Relaxed structures: R-3m RbLaS2(0001) on P63/mmc MoS2(0001)

4 cells of RbLaS2(0001) on 7 of MoS2(0001), with [2-1-10] along [5-4-10]; the film is strained by −2.2% and −2.2% in the plane and +1.8% along its normal. The learned potential PET-MAD placed the film on the substrate, for up to three pairs of terminations. DFT then relaxed up to 6 Å on each side of the interface, with the rest of the substrate held and the rest of the film rigid, and the same atoms of each slab alone.

The interface (12 La, 28 Mo, 12 Rb and 80 S atoms), relaxed in r2SCAN+rVV10:
132
Lattice="-1.5874 8.2483 0 -6.3495 -5.4989 0 0 0 60.48" pbc="T T F"
S -6.351 -1.832 6.603
S -3.176 -1.832 6.603
S -4.763 0.918 6.603
S -1.589 0.918 6.603
S -6.351 3.667 6.603
S -3.176 3.667 6.603
S -1.589 6.417 6.603
Mo -6.352 -3.666 8.158
Mo -4.764 -0.916 8.158
Mo -1.59 -0.916 8.158
Mo -6.352 1.833 8.158
Mo -3.177 1.833 8.158
Mo -4.764 4.583 8.158
Mo -1.59 4.583 8.158
S -6.352 -1.831 9.714
S -3.177 -1.831 9.714
S -4.764 0.918 9.714
S -1.589 0.918 9.714
S -6.352 3.668 9.714
S -3.177 3.668 9.714
S -1.589 6.417 9.714
S -6.349 -3.666 12.764
S -4.762 -0.916 12.764
S -1.587 -0.916 12.764
S -6.349 1.833 12.764
S -3.175 1.833 12.764
S -4.762 4.582 12.764
S -1.587 4.582 12.764
Mo -6.349 -1.833 14.32
Mo -3.175 -1.833 14.32
Mo -4.762 0.916 14.32
Mo -1.587 0.916 14.32
Mo -6.349 3.666 14.32
Mo -3.175 3.666 14.32
Mo -1.587 6.415 14.32
S -6.349 -3.666 15.875
S -4.762 -0.916 15.875
S -1.587 -0.916 15.875
S -6.349 1.833 15.875
S -3.175 1.833 15.875
S -4.762 4.582 15.875
S -1.587 4.582 15.875
S -6.349 -1.833 18.965
S -3.175 -1.833 18.965
S -4.762 0.916 18.965
S -1.587 0.916 18.965
S -6.349 3.666 18.965
S -3.175 3.666 18.965
S -1.587 6.415 18.965
Mo -6.349 -3.666 20.521
Mo -4.762 -0.916 20.521
Mo -1.587 -0.916 20.521
Mo -6.349 1.833 20.521
Mo -3.175 1.833 20.521
Mo -4.762 4.582 20.521
Mo -1.587 4.582 20.521
S -6.349 -1.833 22.076
S -3.175 -1.833 22.076
S -4.762 0.916 22.076
S -1.587 0.916 22.076
S -6.349 3.666 22.076
S -3.175 3.666 22.076
S -1.587 6.415 22.076
S -6.345 -3.663 25.14
S -4.756 -0.916 25.143
S -1.581 -0.913 25.147
S -6.342 1.84 25.141
S -3.166 1.839 25.143
S -4.755 4.589 25.144
S -1.585 4.584 25.143
Mo -6.347 -1.834 26.695
Mo -3.168 -1.832 26.701
Mo -4.752 0.922 26.692
Mo -1.579 0.923 26.7
Mo -6.344 3.677 26.697
Mo -3.174 3.669 26.701
Mo -1.578 6.417 26.695
S -4.766 -0.912 28.242
S -6.335 1.845 28.238
S -1.583 4.581 28.246
S -6.343 -3.661 28.255
S -1.573 -0.913 28.251
S -3.169 1.835 28.254
S -4.759 4.587 28.257
Rb -3.256 -0.612 31.316
Rb -7.264 0.718 31.317
S -4.034 -2.854 33.415
S -0.886 -0.18 33.366
S -4.861 1.195 33.362
S -1.661 4.007 33.426
La -2.459 1.702 34.892
La -6.424 3.082 34.883
La -5.642 -1.073 34.978
La -3.26 5.801 34.981
S -6.44 -3.38 36.511
S -3.249 -0.58 36.539
S -7.214 0.799 36.535
S -4.06 3.494 36.513
Rb -4.05 -2.894 38.812
Rb -0.875 -0.145 38.812
Rb -4.843 1.23 38.812
Rb -1.669 3.979 38.812
S -5.638 -1.062 41.113
S -2.463 1.687 41.113
S -6.431 3.062 41.113
S -3.257 5.811 41.113
La -6.43 -3.353 42.686
La -3.256 -0.603 42.686
La -7.224 0.772 42.686
La -4.049 3.521 42.686
S -4.049 -2.894 44.259
S -0.875 -0.145 44.259
S -4.843 1.23 44.259
S -1.668 3.98 44.259
Rb -5.637 -1.061 46.558
Rb -2.462 1.688 46.558
Rb -6.431 3.063 46.558
Rb -3.256 5.812 46.558
S -6.424 -3.33 48.815
S -3.266 -0.627 48.816
S -7.234 0.748 48.816
S -4.043 3.543 48.815
La -4.054 -2.913 50.426
La -0.869 -0.128 50.355
La -4.837 1.246 50.355
La -1.673 3.96 50.426
S -2.47 1.67 51.933
S -6.438 3.045 51.933
S -5.627 -1.035 51.977
S -3.246 5.839 51.977
Rb -3.245 -0.584 53.966
Rb -7.214 0.791 53.966

The strained slab of R-3m RbLaS2(0001) alone (12 La, 12 Rb and 24 S atoms), relaxed in r2SCAN+rVV10:
48
Lattice="-1.5874 8.2483 0 -6.3495 -5.4989 0 0 0 35.84" pbc="T T F"
Rb -3.261 -0.646 6.646
Rb -7.233 0.736 6.645
S -0.878 -0.17 8.584
S -4.846 1.204 8.582
S -4.032 -2.865 8.655
S -1.652 4.011 8.654
La -2.447 1.713 10.145
La -6.416 3.087 10.146
La -5.635 -1.072 10.231
La -3.253 5.802 10.233
S -6.433 -3.376 11.75
S -3.238 -0.567 11.766
S -7.205 0.807 11.767
S -4.051 3.498 11.751
Rb -4.042 -2.89 14.048
Rb -0.868 -0.14 14.048
Rb -4.836 1.234 14.048
Rb -1.661 3.984 14.048
S -5.63 -1.058 16.35
S -2.456 1.692 16.35
S -6.424 3.067 16.35
S -3.249 5.816 16.35
La -6.423 -3.348 17.923
La -3.248 -0.599 17.923
La -7.217 0.776 17.923
La -4.042 3.526 17.923
S -4.042 -2.889 19.496
S -0.867 -0.14 19.496
S -4.836 1.235 19.496
S -1.661 3.984 19.496
Rb -5.63 -1.057 21.795
Rb -2.455 1.693 21.795
Rb -6.423 3.067 21.795
Rb -3.249 5.817 21.795
S -6.417 -3.326 24.052
S -3.259 -0.622 24.053
S -7.227 0.752 24.053
S -4.035 3.548 24.052
La -0.861 -0.124 25.591
La -4.83 1.251 25.591
La -4.047 -2.908 25.663
La -1.666 3.965 25.663
S -5.62 -1.03 27.214
S -2.462 1.675 27.169
S -6.431 3.049 27.169
S -3.239 5.844 27.214
Rb -3.238 -0.579 29.202
Rb -7.207 0.796 29.202
